Relaxed structures: InAs/In0.25Al0.75As0.625Sb0.375 on InP(001)

Each layer is strained to the substrate's lattice, and an alloy is one quasirandom cell.

A superlattice of the two layers (Al17As39In31Sb9), relaxed in r2SCAN:
96
Lattice="8.3226 0 0 0 8.3226 0 0 0 36.9414" pbc="T T T"
In 0.063 4.178 0.812
In 4.09 4.18 0.77
In 0.032 8.303 0.802
In 4.118 8.302 0.802
As 6.228 4.17 2.294
As 6.237 8.312 2.329
As 2.089 4.172 2.435
As 2.076 8.309 2.417
In 6.237 2.09 3.894
In 6.237 6.231 3.913
In 2.081 2.073 3.972
In 2.081 6.247 3.997
As 4.181 2.081 5.512
As 8.299 2.082 5.508
As 4.183 6.24 5.528
As 8.297 6.239 5.525
In 4.171 0.004 7.092
In 8.312 0.004 7.092
In 4.168 4.156 7.095
In 8.314 4.156 7.095
As 2.082 0.002 8.661
As 6.24 0.002 8.672
As 2.081 4.158 8.664
As 6.241 4.158 8.674
In 2.086 2.08 10.246
In 6.238 2.079 10.243
In 2.086 6.241 10.242
In 6.238 6.243 10.239
As 4.168 2.085 11.829
As 8.317 2.075 11.811
As 4.169 6.237 11.824
As 8.317 6.248 11.806
In 8.312 -0.001 13.39
In 4.188 4.162 13.414
In 8.299 4.162 13.369
In 4.175 8.321 13.396
As 2.061 4.162 14.92
As 2.08 8.321 14.942
As 6.267 4.163 15.011
As 6.246 8.322 14.993
In 2.065 2.09 16.491
In 2.061 6.232 16.492
In 6.268 2.07 16.588
In 6.269 6.255 16.59
As 4.12 2.148 18.09
As 4.118 6.172 18.082
As 0.055 2.047 18.173
As 0.054 6.276 18.17
Al 0.056 4.166 19.453
Al 4.094 4.165 19.473
Al 0.133 8.318 19.583
In 4.036 8.317 19.601
Sb 6.247 4.177 20.944
Sb 2.058 4.173 21.15
Sb 6.334 8.312 21.095
As 1.973 8.314 21.232
Al 2.041 1.997 22.664
Al 2.039 6.33 22.706
In 6.269 2.137 22.778
In 6.271 6.191 22.819
As 4.021 2.149 24.116
As 0.134 2.06 24.226
As 4.021 6.182 24.173
As 0.134 6.27 24.286
Al 0.141 4.137 25.557
Al 4.008 4.139 25.551
Al 0.041 0.035 25.656
In 4.136 0.031 25.66
Sb 6.248 4.13 27.002
As 1.98 0.042 27.15
As 6.352 0.061 27.099
As 2.066 4.113 27.058
Al 2.044 6.219 28.349
Al 2.058 2.096 28.526
Al 6.296 6.346 28.454
Al 6.282 2.008 28.622
As 4.125 2.107 29.887
Sb 4.127 6.194 29.907
As 0.06 2.049 30.009
Sb 0.059 6.259 30.046
Al 4.108 4.033 31.396
Al 0.043 4.034 31.459
Al 0.166 0.112 31.558
In 4.004 0.083 31.56
Sb 6.217 4.105 32.926
Sb 6.33 0.045 33.015
Sb 2.093 4.125 33.105
As 1.978 0.042 33.232
Al 2.058 6.318 34.63
Al 2.062 2.013 34.706
In 6.245 6.214 34.695
In 6.242 2.102 34.804
As 0.113 6.234 36.134
As 4.035 6.259 36.105
As 0.121 2.084 36.2
As 4.027 2.063 36.177
